Relaxed structures: Pnnm NiSb2(101) on Fm-3m NbC(100)

1 cell of NiSb2(101) on 4 of NbC(100), with [10-1] along [011]; the film is strained by +0.5% and −1.8% in the plane and +0.6% along its normal. The learned potential PET-MAD placed the film on the substrate, for up to three pairs of terminations. DFT then relaxed up to 6 Å on each side of the interface, with the rest of the substrate held and the rest of the film rigid, and the same atoms of each slab alone.

The interface (24 C, 24 Nb, 8 Ni and 16 Sb atoms), relaxed in r2SCAN+rVV10:
72
Lattice="6.3287 0 0 0 6.3287 0 0 0 38.4" pbc="T T F"
C 0.004 0 7.179
C 3.168 0 7.179
C 0.004 3.164 7.179
C 3.168 3.164 7.179
Nb 1.586 1.584 7.396
Nb 4.75 1.584 7.396
Nb 1.586 4.749 7.396
Nb 4.75 4.749 7.396
Nb 0.002 0 9.517
Nb 3.166 0 9.517
C 1.584 1.581 9.461
C 4.748 1.581 9.461
Nb 0.002 3.164 9.517
Nb 3.166 3.164 9.517
C 1.584 4.746 9.461
C 4.748 4.746 9.461
C 0 0 11.714
C 3.164 0 11.714
Nb 1.582 1.582 11.714
Nb 4.747 1.582 11.714
C 0 3.164 11.714
C 3.164 3.164 11.714
Nb 1.582 4.747 11.714
Nb 4.747 4.747 11.714
C 1.58 1.582 13.929
C 4.745 1.583 13.929
C 1.583 4.748 13.945
C 4.747 4.745 13.945
Nb 3.165 3.166 13.98
Nb 6.328 3.166 13.969
Nb 0.001 6.327 13.98
Nb 3.163 6.327 13.969
C 0 0.001 16.207
Nb 1.581 1.579 16.159
Nb 4.745 1.584 16.159
C 3.164 3.164 16.207
C 6.327 3.166 16.2
Nb 1.579 4.739 16.192
Nb 4.743 4.754 16.192
C 3.163 6.327 16.199
Nb 0.009 0.035 18.344
Nb 3.151 0.051 18.297
Nb 3.173 3.13 18.344
Nb 6.314 3.113 18.297
C 1.579 1.578 18.463
C 4.743 1.587 18.462
C 4.758 4.724 18.472
C 1.593 4.769 18.473
Sb 1.375 4.123 20.796
Sb 4.537 5.382 20.798
Ni 3.532 3.205 21.458
Ni 0.368 6.299 21.457
Sb 2.628 0.942 21.965
Sb 5.793 2.233 21.962
Sb 3.459 4.076 23.82
Sb 0.295 5.427 23.82
Ni 2.576 0.02 24.448
Ni 5.741 3.155 24.447
Sb 4.85 0.896 25.144
Sb 1.686 2.28 25.146
Sb 5.7 4.066 26.859
Sb 2.537 5.437 26.86
Ni 1.652 3.188 27.564
Ni 4.815 6.316 27.562
Sb 0.754 0.924 28.183
Sb 3.92 2.25 28.183
Sb 1.458 4.043 30.057
Sb 4.62 5.459 30.053
Ni 0.605 0.058 30.468
Ni 3.77 3.116 30.469
Sb 2.784 0.963 31.285
Sb 5.948 2.212 31.283

The strained slab of Pnnm NiSb2(101) alone (8 Ni and 16 Sb atoms), relaxed in r2SCAN+rVV10:
24
Lattice="6.3287 0 0 0 6.3287 0 0 0 24" pbc="T T F"
Sb 1.648 4.103 6.81
Sb 4.813 5.413 6.809
Ni 3.823 3.227 7.561
Ni 0.658 6.29 7.561
Sb 2.947 0.895 7.945
Sb 6.111 2.293 7.945
Sb 3.59 4.115 9.816
Sb 0.426 5.402 9.815
Ni 2.682 0.037 10.452
Ni 5.847 3.151 10.452
Sb 4.963 0.897 11.132
Sb 1.799 2.292 11.134
Sb 5.769 4.073 12.846
Sb 2.606 5.444 12.847
Ni 4.884 6.323 13.55
Ni 1.721 3.196 13.551
Sb 0.824 0.931 14.17
Sb 3.989 2.257 14.171
Sb 1.527 4.051 16.045
Sb 4.689 5.467 16.041
Ni 0.674 0.065 16.455
Ni 3.839 3.123 16.457
Sb 2.853 0.971 17.273
Sb 6.017 2.22 17.27
